Relaxed structures from a DFT study of HCOOH adsorbed on bare θ-TaN(0001), ending in Ta

They can include metastable forms and reference structures, such as a clean host or a free molecule. Learned potentials proposed many of the starting structures, and made any amorphous part.

A slab (CH2N36O2Ta48), relaxed in r2SCAN+rVV10 with the first 36 atoms held:
89
Lattice="10.1499 0 0 -5.0749 8.79 0 0 0 26" pbc="T T F"
Ta 0 0 5
Ta 5.075 0 5
Ta 2.537 1.465 5
Ta 7.612 1.465 5
Ta 0 2.93 5
Ta 5.075 2.93 5
Ta -2.537 4.395 5
Ta 2.537 4.395 5
Ta 0 5.86 5
Ta 5.075 5.86 5
Ta -2.537 7.325 5
Ta 2.537 7.325 5
N 3.383 0 6.44
N 8.458 0 6.44
N 0.846 1.465 6.44
N 5.921 1.465 6.44
N -1.692 2.93 6.44
N 3.383 2.93 6.44
N 0.846 4.395 6.44
N 5.921 4.395 6.44
N -1.692 5.86 6.44
N 3.383 5.86 6.44
N -4.229 7.325 6.44
N 0.846 7.325 6.44
Ta 0 0 7.88
Ta 5.075 0 7.88
Ta 2.537 1.465 7.88
Ta 7.612 1.465 7.88
Ta 0 2.93 7.88
Ta 5.075 2.93 7.88
Ta -2.537 4.395 7.88
Ta 2.537 4.395 7.88
Ta 0 5.86 7.88
Ta 5.075 5.86 7.88
Ta -2.537 7.325 7.88
Ta 2.537 7.325 7.88
N 3.382 0 9.322
N 8.457 -0.001 9.321
N 0.845 1.467 9.323
N 5.919 1.467 9.324
N -1.692 2.93 9.325
N 3.388 2.93 9.326
N 0.846 4.391 9.323
N 5.919 4.393 9.327
N -1.694 5.859 9.32
N 3.384 5.857 9.323
N 0.845 7.322 9.32
N 5.919 7.326 9.322
Ta -0.003 0.007 10.766
Ta 2.539 1.467 10.769
Ta 7.61 1.464 10.767
Ta 0 2.931 10.775
Ta 5.079 2.93 10.786
Ta -2.539 4.397 10.767
Ta 2.542 4.391 10.772
Ta -0.001 5.854 10.761
Ta 5.078 5.858 10.772
Ta -2.542 7.328 10.763
Ta 2.536 7.321 10.762
Ta -0.002 8.787 10.763
N 5.918 1.449 12.18
N 0.85 1.472 12.192
N 3.393 2.924 12.199
N 8.457 2.926 12.199
N 0.853 4.383 12.186
N 5.924 4.399 12.197
N -1.691 5.879 12.17
N 3.388 5.857 12.18
N 0.847 7.313 12.171
N 5.914 7.335 12.179
N -1.698 8.786 12.173
N 3.378 8.781 12.174
Ta 7.592 1.404 13.628
Ta 2.531 1.464 13.642
Ta 0.012 5.874 13.623
Ta 5.046 5.895 13.65
Ta -2.532 7.348 13.639
Ta 2.534 7.311 13.638
Ta 0.008 8.764 13.632
Ta 5.08 8.774 13.635
Ta 0.003 2.928 13.672
Ta 5.062 2.888 13.732
Ta -2.521 4.436 13.657
Ta 2.521 4.38 13.65
O 8.252 2.842 15.023
C 7.243 3.732 15.679
O 6.001 3.051 15.81
H 6.043 2.262 16.377
H 7.643 4.022 16.647

A slab (CH2N36O2Ta48), relaxed in r2SCAN+rVV10 with the first 36 atoms held:
89
Lattice="10.1499 0 0 -5.0749 8.79 0 0 0 26" pbc="T T F"
Ta 0 0 5
Ta 5.075 0 5
Ta 2.537 1.465 5
Ta 7.612 1.465 5
Ta 0 2.93 5
Ta 5.075 2.93 5
Ta -2.537 4.395 5
Ta 2.537 4.395 5
Ta 0 5.86 5
Ta 5.075 5.86 5
Ta -2.537 7.325 5
Ta 2.537 7.325 5
N 3.383 0 6.44
N 8.458 0 6.44
N 0.846 1.465 6.44
N 5.921 1.465 6.44
N -1.692 2.93 6.44
N 3.383 2.93 6.44
N 0.846 4.395 6.44
N 5.921 4.395 6.44
N -1.692 5.86 6.44
N 3.383 5.86 6.44
N -4.229 7.325 6.44
N 0.846 7.325 6.44
Ta 0 0 7.88
Ta 5.075 0 7.88
Ta 2.537 1.465 7.88
Ta 7.612 1.465 7.88
Ta 0 2.93 7.88
Ta 5.075 2.93 7.88
Ta -2.537 4.395 7.88
Ta 2.537 4.395 7.88
Ta 0 5.86 7.88
Ta 5.075 5.86 7.88
Ta -2.537 7.325 7.88
Ta 2.537 7.325 7.88
N 8.457 -0.001 9.322
N 0.845 1.466 9.321
N 5.919 1.462 9.322
N -1.693 2.93 9.322
N 3.382 2.928 9.323
N 0.844 4.397 9.324
N 5.922 4.394 9.321
N -1.69 5.861 9.329
N 3.383 5.86 9.32
N -4.227 7.324 9.322
N 0.843 7.322 9.325
N -1.693 8.787 9.324
Ta 0 0.002 10.763
Ta 2.535 1.463 10.768
Ta 7.61 1.464 10.764
Ta -0.004 2.936 10.768
Ta 5.075 2.927 10.763
Ta -2.536 4.397 10.77
Ta 2.538 4.396 10.765
Ta 0.001 5.861 10.783
Ta 5.081 5.86 10.763
Ta -2.536 7.325 10.777
Ta 2.537 7.323 10.767
Ta -0.004 8.782 10.772
N 0.835 1.472 12.175
N 5.913 1.457 12.175
N 3.382 2.928 12.17
N 8.45 2.927 12.179
N 0.853 4.396 12.181
N 5.921 4.389 12.177
N -1.69 5.866 12.221
N 3.392 5.857 12.168
N -4.225 7.331 12.18
N 0.852 7.319 12.188
N -1.706 8.785 12.193
N 3.382 8.787 12.168
Ta 5.098 0.036 13.635
Ta 10.129 0.005 13.631
Ta 2.536 1.481 13.646
Ta 7.612 1.46 13.639
Ta 0.021 2.897 13.635
Ta 5.07 2.921 13.634
Ta 2.564 4.382 13.638
Ta 7.581 4.372 13.645
Ta 5.037 5.857 13.627
Ta 2.566 7.333 13.645
Ta -2.593 7.349 13.708
Ta 0.023 5.838 13.763
C -1.702 5.702 15.354
O -0.392 5.78 15.72
H -2.23 4.8 15.805
O -2.433 6.876 15.847
H -1.808 7.406 16.366

A slab (CH2N36O2Ta48), relaxed in r2SCAN+rVV10 with the first 36 atoms held:
89
Lattice="10.1499 0 0 -5.0749 8.79 0 0 0 26" pbc="T T F"
Ta 0 0 5
Ta 5.075 0 5
Ta 2.537 1.465 5
Ta 7.612 1.465 5
Ta 0 2.93 5
Ta 5.075 2.93 5
Ta -2.537 4.395 5
Ta 2.537 4.395 5
Ta 0 5.86 5
Ta 5.075 5.86 5
Ta -2.537 7.325 5
Ta 2.537 7.325 5
N 3.383 0 6.44
N 8.458 0 6.44
N 0.846 1.465 6.44
N 5.921 1.465 6.44
N -1.692 2.93 6.44
N 3.383 2.93 6.44
N 0.846 4.395 6.44
N 5.921 4.395 6.44
N -1.692 5.86 6.44
N 3.383 5.86 6.44
N -4.229 7.325 6.44
N 0.846 7.325 6.44
Ta 0 0 7.88
Ta 5.075 0 7.88
Ta 2.537 1.465 7.88
Ta 7.612 1.465 7.88
Ta 0 2.93 7.88
Ta 5.075 2.93 7.88
Ta -2.537 4.395 7.88
Ta 2.537 4.395 7.88
Ta 0 5.86 7.88
Ta 5.075 5.86 7.88
Ta -2.537 7.325 7.88
Ta 2.537 7.325 7.88
N 8.456 0.001 9.324
N 0.844 1.467 9.324
N 5.923 1.464 9.322
N -1.692 2.93 9.333
N 3.386 2.929 9.32
N 0.843 4.392 9.324
N 5.924 4.394 9.323
N -1.694 5.855 9.325
N 3.381 5.86 9.321
N -4.231 7.327 9.319
N 0.844 7.32 9.322
N -1.692 8.789 9.321
Ta -0.004 0.007 10.768
Ta 2.542 1.467 10.764
Ta 7.616 1.467 10.779
Ta -0.001 2.93 10.782
Ta 5.082 2.929 10.765
Ta 2.539 4.394 10.763
Ta 7.611 4.391 10.785
Ta -0.004 5.852 10.77
Ta 5.073 5.864 10.76
Ta -2.54 7.325 10.762
Ta 2.533 7.323 10.766
Ta 0 8.785 10.762
N 3.381 -0.001 12.168
N 5.921 1.45 12.175
N 0.855 1.474 12.19
N -1.687 2.926 12.231
N 3.407 2.928 12.179
N 0.854 4.384 12.183
N 5.901 4.406 12.17
N -1.696 5.869 12.183
N 3.38 5.862 12.172
N 0.836 7.306 12.182
N 5.914 7.333 12.168
N 3.376 8.786 12.189
Ta 2.565 1.451 13.634
Ta 5.063 2.953 13.635
Ta 2.558 4.4 13.63
Ta -0.015 5.869 13.643
Ta 5.074 5.873 13.626
Ta -2.551 7.34 13.632
Ta 2.524 7.312 13.64
Ta -0.005 8.775 13.631
Ta 5.079 8.775 13.63
Ta 7.559 1.411 13.678
Ta 0.111 2.921 13.718
Ta -2.541 4.423 13.69
O 7.552 2.817 15.245
C -1.559 3.671 15.606
O -0.347 2.919 15.825
H -0.545 2.073 16.263
H -1.798 4.231 16.51

A slab (CH2N36O2Ta48), relaxed in r2SCAN+rVV10 with the first 36 atoms held:
89
Lattice="10.1499 0 0 -5.0749 8.79 0 0 0 26" pbc="T T F"
Ta 0 0 5
Ta 5.075 0 5
Ta 2.537 1.465 5
Ta 7.612 1.465 5
Ta 0 2.93 5
Ta 5.075 2.93 5
Ta -2.537 4.395 5
Ta 2.537 4.395 5
Ta 0 5.86 5
Ta 5.075 5.86 5
Ta -2.537 7.325 5
Ta 2.537 7.325 5
N 3.383 0 6.44
N 8.458 0 6.44
N 0.846 1.465 6.44
N 5.921 1.465 6.44
N -1.692 2.93 6.44
N 3.383 2.93 6.44
N 0.846 4.395 6.44
N 5.921 4.395 6.44
N -1.692 5.86 6.44
N 3.383 5.86 6.44
N -4.229 7.325 6.44
N 0.846 7.325 6.44
Ta 0 0 7.88
Ta 5.075 0 7.88
Ta 2.537 1.465 7.88
Ta 7.612 1.465 7.88
Ta 0 2.93 7.88
Ta 5.075 2.93 7.88
Ta -2.537 4.395 7.88
Ta 2.537 4.395 7.88
Ta 0 5.86 7.88
Ta 5.075 5.86 7.88
Ta -2.537 7.325 7.88
Ta 2.537 7.325 7.88
N 0.845 1.464 9.32
N 5.919 1.463 9.322
N 3.384 2.93 9.322
N 8.456 2.931 9.322
N 0.845 4.396 9.321
N 5.922 4.394 9.324
N -1.694 5.86 9.329
N 3.385 5.86 9.322
N -4.227 7.324 9.325
N 0.845 7.323 9.322
N -1.694 8.787 9.324
N 3.383 8.788 9.323
Ta 0.002 0 10.768
Ta 2.536 1.464 10.764
Ta 7.61 1.464 10.763
Ta -0.003 2.935 10.762
Ta 5.077 2.928 10.768
Ta 2.54 4.396 10.763
Ta 7.61 4.396 10.776
Ta -0.003 5.86 10.77
Ta 5.084 5.86 10.774
Ta -2.54 7.325 10.782
Ta 2.539 7.324 10.766
Ta -0.004 8.784 10.767
N 3.377 0.005 12.18
N 0.842 1.469 12.166
N 5.917 1.453 12.175
N 3.382 2.928 12.17
N 8.448 2.933 12.183
N 0.85 4.397 12.177
N 5.928 4.384 12.189
N -1.7 5.858 12.221
N 3.395 5.856 12.178
N -4.23 7.332 12.189
N 0.852 7.318 12.18
N 3.384 8.789 12.171
Ta 5.092 0.029 13.634
Ta 10.126 0.022 13.649
Ta 7.612 1.448 13.63
Ta 2.529 1.492 13.636
Ta 0.014 2.896 13.618
Ta 5.058 2.923 13.645
Ta 2.543 4.389 13.636
Ta 0.038 5.844 13.644
Ta 5.027 5.862 13.646
Ta 2.541 7.32 13.643
Ta 7.618 4.342 13.703
Ta -2.525 7.351 13.763
C -1.579 5.937 15.36
O -2.273 7.05 15.711
H -0.543 5.905 15.821
O -2.318 4.754 15.855
H -1.694 4.089 16.189

A slab (CH2N36O2Ta48), relaxed in r2SCAN+rVV10 with the first 36 atoms held:
89
Lattice="10.1499 0 0 -5.0749 8.79 0 0 0 26" pbc="T T F"
Ta 0 0 5
Ta 5.075 0 5
Ta 2.537 1.465 5
Ta 7.612 1.465 5
Ta 0 2.93 5
Ta 5.075 2.93 5
Ta -2.537 4.395 5
Ta 2.537 4.395 5
Ta 0 5.86 5
Ta 5.075 5.86 5
Ta -2.537 7.325 5
Ta 2.537 7.325 5
N 3.383 0 6.44
N 8.458 0 6.44
N 0.846 1.465 6.44
N 5.921 1.465 6.44
N -1.692 2.93 6.44
N 3.383 2.93 6.44
N 0.846 4.395 6.44
N 5.921 4.395 6.44
N -1.692 5.86 6.44
N 3.383 5.86 6.44
N -4.229 7.325 6.44
N 0.846 7.325 6.44
Ta 0 0 7.88
Ta 5.075 0 7.88
Ta 2.537 1.465 7.88
Ta 7.612 1.465 7.88
Ta 0 2.93 7.88
Ta 5.075 2.93 7.88
Ta -2.537 4.395 7.88
Ta 2.537 4.395 7.88
Ta 0 5.86 7.88
Ta 5.075 5.86 7.88
Ta -2.537 7.325 7.88
Ta 2.537 7.325 7.88
N 0.846 1.464 9.324
N 5.918 1.463 9.32
N 3.381 2.926 9.323
N 8.456 2.93 9.319
N 0.845 4.396 9.318
N 5.921 4.394 9.319
N -1.693 5.861 9.324
N 3.385 5.86 9.32
N -4.226 7.326 9.327
N 0.845 7.325 9.32
N -1.697 8.788 9.328
N 3.384 8.789 9.322
Ta 0 0 10.773
Ta 2.535 1.464 10.776
Ta 7.61 1.464 10.763
Ta 0 2.934 10.763
Ta 5.072 2.926 10.764
Ta 2.538 4.394 10.762
Ta 7.611 4.392 10.765
Ta 0.003 5.86 10.766
Ta 5.082 5.862 10.768
Ta -2.538 7.326 10.787
Ta 2.54 7.325 10.764
Ta -0.008 8.787 10.77
N 3.368 0.013 12.208
N 8.455 0.002 12.177
N 0.84 1.48 12.195
N 5.921 1.462 12.174
N 3.376 2.925 12.187
N 8.448 2.93 12.168
N 0.85 4.407 12.171
N 5.916 4.383 12.176
N -1.676 5.833 12.17
N 3.388 5.855 12.17
N -4.228 7.336 12.198
N 0.856 7.322 12.177
Ta 5.127 0.017 13.622
Ta 7.627 1.47 13.635
Ta -0.011 2.936 13.616
Ta 5.078 2.936 13.635
Ta 2.53 4.401 13.627
Ta 5.019 5.818 13.629
Ta 2.537 7.318 13.638
Ta 10.124 0.023 13.67
Ta 2.534 1.518 13.717
Ta -2.532 4.392 13.66
Ta -0.007 5.86 13.664
Ta -2.534 7.326 13.729
O -1.693 5.818 14.834
C -3.401 8.661 15.152
H -4.433 8.673 15.643
O 2.334 0.989 15.857
H 3.193 0.673 16.177

A slab (CH2N36O2Ta48), relaxed in rev-vdW-DF2 with the first 36 atoms held:
89
Lattice="10.1844 0 0 -5.0922 8.8199 0 0 0 26.0884" pbc="T T F"
Ta 0 0 5.017
Ta 5.092 0 5.017
Ta 2.546 1.47 5.017
Ta 7.638 1.47 5.017
Ta 0 2.94 5.017
Ta 5.092 2.94 5.017
Ta -2.546 4.41 5.017
Ta 2.546 4.41 5.017
Ta 0 5.88 5.017
Ta 5.092 5.88 5.017
Ta -2.546 7.35 5.017
Ta 2.546 7.35 5.017
N 3.394 0 6.462
N 8.487 0 6.462
N 0.849 1.47 6.462
N 5.941 1.47 6.462
N -1.698 2.94 6.462
N 3.395 2.94 6.462
N 0.849 4.41 6.462
N 5.941 4.41 6.462
N -1.698 5.88 6.462
N 3.394 5.88 6.462
N -4.243 7.35 6.462
N 0.849 7.35 6.462
Ta 0 0 7.907
Ta 5.092 0 7.907
Ta 2.546 1.47 7.907
Ta 7.638 1.47 7.907
Ta 0 2.94 7.907
Ta 5.092 2.94 7.907
Ta -2.546 4.41 7.907
Ta 2.546 4.41 7.907
Ta 0 5.88 7.907
Ta 5.092 5.88 7.907
Ta -2.546 7.35 7.907
Ta 2.546 7.35 7.907
N 3.394 0.001 9.355
N 8.486 -0.001 9.353
N 0.848 1.472 9.355
N 5.939 1.472 9.355
N -1.697 2.941 9.356
N 3.399 2.94 9.358
N 0.849 4.406 9.355
N 5.939 4.408 9.358
N -1.699 5.879 9.352
N 3.395 5.877 9.356
N 0.848 7.347 9.352
N 5.939 7.351 9.354
Ta -0.003 0.007 10.803
Ta 2.548 1.473 10.806
Ta 7.636 1.469 10.801
Ta 0 2.941 10.81
Ta 5.097 2.94 10.82
Ta -2.547 4.412 10.801
Ta 2.55 4.406 10.808
Ta -0.001 5.874 10.799
Ta 5.095 5.879 10.808
Ta 2.544 7.346 10.799
Ta -2.549 7.353 10.8
Ta -0.002 8.818 10.8
N 0.851 1.478 12.235
N 5.94 1.456 12.222
N 3.407 2.935 12.24
N 8.483 2.938 12.238
N 0.853 4.397 12.229
N 5.943 4.414 12.238
N -1.699 5.897 12.212
N 3.399 5.877 12.22
N 0.849 7.339 12.214
N -4.248 7.359 12.22
N -1.703 8.818 12.216
N 3.391 8.811 12.215
Ta 7.617 1.408 13.666
Ta 2.541 1.469 13.687
Ta -0.001 2.938 13.714
Ta -2.535 4.448 13.699
Ta 2.531 4.398 13.694
Ta 0.011 5.895 13.667
Ta 5.064 5.907 13.69
Ta 2.544 7.338 13.682
Ta -2.541 7.37 13.682
Ta 0.007 8.798 13.676
Ta 5.101 8.802 13.678
Ta 5.079 2.911 13.77
O 8.318 2.841 15.067
C 7.297 3.735 15.734
O 6.055 3.047 15.866
H 6.099 2.241 16.43
H 7.708 4.021 16.708

A slab (CH2N36O2Ta48), relaxed in vdW-DF2 with the first 36 atoms held:
89
Lattice="10.427 0 0 -5.2135 9.03 0 0 0 26.7098" pbc="T T F"
Ta 0 0 5.136
Ta 5.214 0 5.136
Ta 2.606 1.505 5.136
Ta 7.82 1.505 5.136
Ta 0 3.01 5.136
Ta 5.214 3.01 5.136
Ta -2.606 4.515 5.136
Ta 2.606 4.515 5.136
Ta 0 6.02 5.136
Ta 5.213 6.02 5.136
Ta -2.606 7.525 5.136
Ta 2.606 7.525 5.136
N 3.475 0 6.616
N 8.689 0 6.616
N 0.869 1.505 6.616
N 6.083 1.505 6.616
N -1.738 3.01 6.616
N 3.475 3.01 6.616
N 0.869 4.515 6.616
N 6.083 4.515 6.616
N -1.738 6.02 6.616
N 3.475 6.02 6.616
N -4.345 7.525 6.616
N 0.869 7.525 6.616
Ta 0 0 8.095
Ta 5.214 0 8.095
Ta 2.606 1.505 8.095
Ta 7.82 1.505 8.095
Ta 0 3.01 8.095
Ta 5.214 3.01 8.095
Ta -2.606 4.515 8.095
Ta 2.606 4.515 8.095
Ta 0 6.02 8.095
Ta 5.213 6.02 8.095
Ta -2.606 7.525 8.095
Ta 2.606 7.525 8.095
N 3.475 0.001 9.577
N 8.688 -0.001 9.575
N 0.868 1.507 9.577
N 6.081 1.507 9.578
N -1.738 3.01 9.579
N 3.48 3.01 9.581
N 0.869 4.511 9.578
N 6.081 4.513 9.581
N -1.74 6.019 9.574
N 3.475 6.017 9.578
N -4.346 7.526 9.576
N 0.868 7.522 9.574
Ta -0.004 0.009 11.06
Ta 2.61 1.507 11.064
Ta 7.817 1.506 11.06
Ta 0 3.012 11.07
Ta 5.221 3.01 11.083
Ta -2.608 4.516 11.062
Ta 2.612 4.511 11.066
Ta -0.002 6.012 11.057
Ta 5.217 6.019 11.065
Ta -2.611 7.528 11.058
Ta 2.603 7.521 11.055
Ta -0.002 9.027 11.058
N 0.873 1.515 12.517
N 6.083 1.485 12.507
N 3.492 3.003 12.527
N 8.685 3.013 12.527
N 0.876 4.499 12.512
N 6.091 4.526 12.522
N -1.744 6.033 12.497
N 3.48 6.018 12.501
N -4.353 7.538 12.499
N 0.866 7.511 12.496
N -1.744 9.025 12.498
N 3.466 9.023 12.495
Ta 7.801 1.427 14
Ta 2.598 1.504 14.018
Ta 0.006 3.003 14.05
Ta 2.584 4.502 14.027
Ta 0.011 6.039 13.998
Ta 5.177 6.054 14.016
Ta 2.603 7.51 14.012
Ta -2.602 7.551 14.013
Ta 0.008 9.005 14.008
Ta 5.225 9.004 14.008
Ta 5.181 2.971 14.109
Ta -2.6 4.567 14.052
O 8.526 2.871 15.413
C 7.502 3.844 16.125
O 6.233 3.172 16.274
H 6.261 2.412 16.892
H 7.944 4.059 17.092

A slab (CH2N36O2Ta48), relaxed in rev-vdW-DF2 with the first 36 atoms held:
89
Lattice="10.1844 0 0 -5.0922 8.8199 0 0 0 26.0884" pbc="T T F"
Ta 0 0 5.017
Ta 5.092 0 5.017
Ta 2.546 1.47 5.017
Ta 7.638 1.47 5.017
Ta 0 2.94 5.017
Ta 5.092 2.94 5.017
Ta -2.546 4.41 5.017
Ta 2.546 4.41 5.017
Ta 0 5.88 5.017
Ta 5.092 5.88 5.017
Ta -2.546 7.35 5.017
Ta 2.546 7.35 5.017
N 3.394 0 6.462
N 8.487 0 6.462
N 0.849 1.47 6.462
N 5.941 1.47 6.462
N -1.698 2.94 6.462
N 3.395 2.94 6.462
N 0.849 4.41 6.462
N 5.941 4.41 6.462
N -1.698 5.88 6.462
N 3.394 5.88 6.462
N -4.243 7.35 6.462
N 0.849 7.35 6.462
Ta 0 0 7.907
Ta 5.092 0 7.907
Ta 2.546 1.47 7.907
Ta 7.638 1.47 7.907
Ta 0 2.94 7.907
Ta 5.092 2.94 7.907
Ta -2.546 4.41 7.907
Ta 2.546 4.41 7.907
Ta 0 5.88 7.907
Ta 5.092 5.88 7.907
Ta -2.546 7.35 7.907
Ta 2.546 7.35 7.907
N 8.485 0 9.353
N 0.849 1.469 9.355
N 5.939 1.471 9.352
N -1.698 2.941 9.354
N 3.394 2.94 9.354
N 0.851 4.409 9.353
N 5.94 4.411 9.356
N -1.696 5.878 9.353
N 3.396 5.879 9.357
N 0.849 7.349 9.354
N 5.94 7.348 9.353
N -1.699 8.818 9.355
Ta 5.091 0.001 10.801
Ta 2.545 1.468 10.805
Ta 7.635 1.475 10.802
Ta 0.001 2.94 10.802
Ta 5.089 2.941 10.804
Ta -2.543 4.413 10.803
Ta 2.55 4.41 10.809
Ta 0.005 5.877 10.803
Ta 5.091 5.882 10.811
Ta -2.549 7.345 10.805
Ta 2.546 7.353 10.805
Ta 5.09 8.816 10.802
N 8.488 0.015 12.213
N 0.846 1.468 12.217
N 5.933 1.471 12.218
N -1.693 2.947 12.216
N 3.39 2.938 12.226
N 0.849 4.407 12.221
N 5.944 4.42 12.23
N -1.688 5.878 12.221
N 3.406 5.889 12.249
N 0.832 7.346 12.21
N 5.935 7.344 12.235
N -1.701 8.815 12.217
Ta 0.007 0.017 13.669
Ta 7.667 1.437 13.678
Ta 2.544 1.464 13.694
Ta -0.013 2.926 13.686
Ta 5.107 2.92 13.693
Ta -2.54 4.409 13.702
Ta 2.529 4.373 13.706
Ta -0.023 5.884 13.68
Ta -2.513 7.375 13.678
Ta 2.521 7.361 13.687
Ta 0.002 8.815 13.685
Ta 5.097 5.871 13.757
O 5.996 4.283 14.883
C 3.265 5.897 15.132
H 2.672 5.07 15.678
O 4.425 6.162 15.969
H 4.407 7.12 16.173

A slab (CH2N36O2Ta48), relaxed in vdW-DF2 with the first 36 atoms held:
89
Lattice="10.427 0 0 -5.2135 9.03 0 0 0 26.7098" pbc="T T F"
Ta 0 0 5.136
Ta 5.214 0 5.136
Ta 2.606 1.505 5.136
Ta 7.82 1.505 5.136
Ta 0 3.01 5.136
Ta 5.214 3.01 5.136
Ta -2.606 4.515 5.136
Ta 2.606 4.515 5.136
Ta 0 6.02 5.136
Ta 5.213 6.02 5.136
Ta -2.606 7.525 5.136
Ta 2.606 7.525 5.136
N 3.475 0 6.616
N 8.689 0 6.616
N 0.869 1.505 6.616
N 6.083 1.505 6.616
N -1.738 3.01 6.616
N 3.475 3.01 6.616
N 0.869 4.515 6.616
N 6.083 4.515 6.616
N -1.738 6.02 6.616
N 3.475 6.02 6.616
N -4.345 7.525 6.616
N 0.869 7.525 6.616
Ta 0 0 8.095
Ta 5.214 0 8.095
Ta 2.606 1.505 8.095
Ta 7.82 1.505 8.095
Ta 0 3.01 8.095
Ta 5.214 3.01 8.095
Ta -2.606 4.515 8.095
Ta 2.606 4.515 8.095
Ta 0 6.02 8.095
Ta 5.213 6.02 8.095
Ta -2.606 7.525 8.095
Ta 2.606 7.525 8.095
N 8.687 0 9.574
N 0.869 1.504 9.576
N 6.08 1.506 9.574
N -1.739 3.011 9.575
N 3.475 3.01 9.577
N 0.872 4.514 9.575
N 6.081 4.516 9.578
N -1.737 6.018 9.575
N 3.477 6.019 9.58
N 0.87 7.524 9.576
N 6.081 7.522 9.576
N -1.74 9.028 9.577
Ta 5.212 0 11.059
Ta 2.605 1.502 11.062
Ta 7.815 1.512 11.061
Ta 0.002 3.01 11.059
Ta 5.209 3.012 11.063
Ta -2.604 4.518 11.062
Ta 2.613 4.516 11.069
Ta 0.008 6.017 11.061
Ta 5.212 6.022 11.072
Ta -2.611 7.519 11.062
Ta 2.608 7.529 11.065
Ta 5.21 9.026 11.06
N 8.686 0.017 12.496
N 0.865 1.5 12.497
N 6.068 1.506 12.5
N -1.731 3.021 12.497
N 3.47 3.006 12.512
N 0.874 4.509 12.504
N 6.084 4.529 12.518
N -1.726 6.014 12.502
N 3.49 6.032 12.541
N 0.857 7.522 12.493
N 6.074 7.516 12.52
N -1.743 9.022 12.499
Ta 0.012 0.029 13.997
Ta 2.603 1.494 14.025
Ta 7.856 1.461 14.009
Ta -0.016 2.998 14.015
Ta 5.228 2.977 14.031
Ta -2.596 4.515 14.037
Ta 2.585 4.465 14.037
Ta -0.031 6.024 14.008
Ta 2.579 7.539 14.035
Ta -2.571 7.552 14.006
Ta 0.002 9.021 14.016
Ta 5.219 6.02 14.104
O 6.148 4.354 15.226
C 3.301 6.069 15.515
H 2.718 5.324 16.12
O 4.574 6.297 16.308
H 4.559 7.23 16.591
